Relaxed surfaces of SrWO4 (I41/a)

Miller indices refer to the conventional cell with roughly a = 5.4 Å, c = 11.8 Å. A slab's termination, or an adsorbate's site, needn't be the most stable one. Unless it was free, the lattice is the bulk crystal's, which may come from another functional.

A (112) slab (32 O, 8 Sr and 8 W atoms), relaxed in PBEsol:
48
Lattice="7.0468 0 0 0 7.643 0 0 0 28.5393" pbc="T T F"
O 3.642 0.753 7.772
O 6.841 0.429 8.653
O 1.986 6.227 8.861
O 6.381 5.152 9.085
W 3.846 1.015 9.459
Sr 0.211 2.751 9.529
W 0.362 6.601 9.456
O 4.838 2.532 9.606
Sr 3.93 4.914 9.572
O 2.229 1.435 10.142
O 4.522 7.172 10.271
O 1.727 4.329 10.9
O 0.384 6.935 11.234
O 4.675 4.342 11.857
O 6.889 2.486 11.98
O 4.258 1.445 12.404
Sr 1.775 0.933 12.635
W 1.74 4.758 12.641
W 5.287 2.877 12.682
Sr 5.303 6.713 12.659
O 2.775 6.2 12.863
O 0.124 5.081 13.349
O 2.4 3.339 13.507
O 6.699 0.626 14.099
O 5.322 3.196 14.441
O 2.575 0.482 15.032
O 4.851 6.383 15.191
O 2.199 5.265 15.676
W 6.734 0.944 15.857
Sr 3.2 2.889 15.905
Sr 6.718 4.752 15.881
W 3.235 6.706 15.898
O 0.716 2.376 16.135
O 5.132 1.335 16.56
O 0.3 7.123 16.682
O 4.591 4.529 17.305
O 3.247 7.135 17.639
O 0.452 4.292 18.268
O 2.746 2.386 18.397
O 0.137 1.289 18.933
Sr 4.764 1.07 19.01
Sr 1.044 6.55 18.968
W 1.129 2.807 19.08
W 4.613 4.864 19.083
O 5.64 6.312 19.454
O 2.989 5.237 19.678
O 5.181 3.392 19.886
O 1.332 3.068 20.767

A (101) slab (24 O, 6 Sr and 6 W atoms), relaxed in PBEsol:
36
Lattice="5.4044 0 0 -2.7022 6.5082 0 0 0 28.9205" pbc="T T F"
O 2.428 3.183 7.665
Sr 3.998 1.293 7.975
O 0.735 5.467 8.058
O -2.046 6.489 8.591
W 1.363 3.999 8.829
O -0.034 2.905 9.146
O 2.635 1.47 9.949
W 1.349 0.24 10.194
O 2.19 4.383 10.384
O -0.562 5.305 10.905
O 0.029 0.813 11.266
Sr 4.057 2.958 11.404
Sr 1.354 5.608 12.588
O 2.6 1.206 12.733
O 0.578 3.232 13.103
O 3.272 4.13 13.501
W 1.341 1.796 13.854
O 0.062 0.58 14.144
O -0.062 5.705 14.777
W -1.341 4.489 15.067
O 2.132 2.154 15.42
O -0.578 3.052 15.818
O 2.804 5.078 16.187
Sr 4.05 0.677 16.333
Sr 1.347 3.326 17.516
O -0.029 5.472 17.655
O 0.562 0.98 18.016
O 3.215 1.902 18.537
W -1.349 6.045 18.726
O 2.769 4.815 18.971
O 0.034 3.379 19.774
W 4.041 2.285 20.092
O -0.656 6.304 20.33
O 4.669 0.817 20.863
Sr 1.406 4.991 20.946
O 2.977 3.101 21.256

A (001) slab (16 O, 4 Sr and 4 W atoms), relaxed in PBEsol:
24
Lattice="5.4044 0 0 0 5.4044 0 0 0 26.2574" pbc="T T F"
O 0.861 0.197 7.794
O 4.543 2.505 7.794
Sr 2.702 4.053 8.746
W 0 1.351 8.815
O 4.118 0.45 9.729
O 1.287 2.253 9.729
O 4.128 3.216 10.651
O 1.276 4.89 10.651
W 0 4.053 11.603
Sr 2.702 1.351 11.661
O 0.773 2.804 12.615
O 4.631 5.303 12.615
O 3.475 2.804 13.642
O 1.929 5.303 13.642
Sr 0 1.351 14.596
W 2.702 4.053 14.655
O 1.426 3.216 15.606
O 3.978 4.89 15.606
O 1.416 0.45 16.529
O 3.989 2.253 16.529
W 2.702 1.351 17.443
Sr 0 4.053 17.512
O 3.563 0.197 18.464
O 1.841 2.505 18.464

A (114) slab (40 O, 10 Sr and 10 W atoms), relaxed in PBEsol:
60
Lattice="7.643 0 0 3.8215 9.668 0 0 0 29.2687" pbc="T T F"
O 7.6 4.778 7.824
W 6.924 4.628 9.415
Sr 2.894 4.749 9.477
O 5.292 5.475 9.581
O 7.285 7.668 9.571
O 6.687 2.898 9.674
O 10.24 7.201 9.871
O 3.004 2.353 10.072
O 5.15 0.055 10.525
O 8.308 5.125 10.494
Sr 4.972 7.791 10.504
W 8.732 7.978 10.545
W 2.777 1.728 11.706
O 6.148 9.658 11.678
Sr 6.554 1.662 11.771
O 3.377 4.686 11.892
O 8.351 7.477 12.241
O 1.327 2.569 12.335
O 6.21 4.121 12.317
O 10.964 8.83 12.334
O 4.248 1.973 12.724
O 5.207 6.741 12.73
W 4.797 5.005 12.932
Sr 8.604 5.004 12.915
W 10.565 8.287 13.991
Sr 6.735 8.365 13.996
O 2.629 6.518 14.101
O 7.103 1.648 14.275
O 4.465 4.42 14.594
O 9.114 9.174 14.559
O 2.351 1.099 14.71
O 7 5.853 14.675
O 4.362 8.624 14.993
O 8.835 3.755 15.167
Sr 4.73 1.908 15.273
W 0.9 1.986 15.278
W 6.668 5.268 16.337
Sr 2.86 5.268 16.354
O 6.258 3.532 16.539
O 7.217 8.3 16.545
O 8.144 1.442 16.934
O 10.137 7.704 16.934
O 3.113 2.795 17.028
O 5.254 6.152 16.952
O 8.088 5.587 17.376
Sr 4.91 8.611 17.497
O 5.317 0.614 17.591
W 8.688 8.545 17.562
O 2.493 0.55 18.743
W 2.733 2.294 18.724
Sr 6.492 2.481 18.765
O 3.157 5.148 18.775
O 8.461 7.92 19.197
O 1.225 3.072 19.398
O 4.778 7.375 19.595
O 4.18 2.605 19.698
O 6.173 4.798 19.687
Sr 8.571 5.523 19.792
W 4.54 5.645 19.854
O 3.864 5.494 21.445
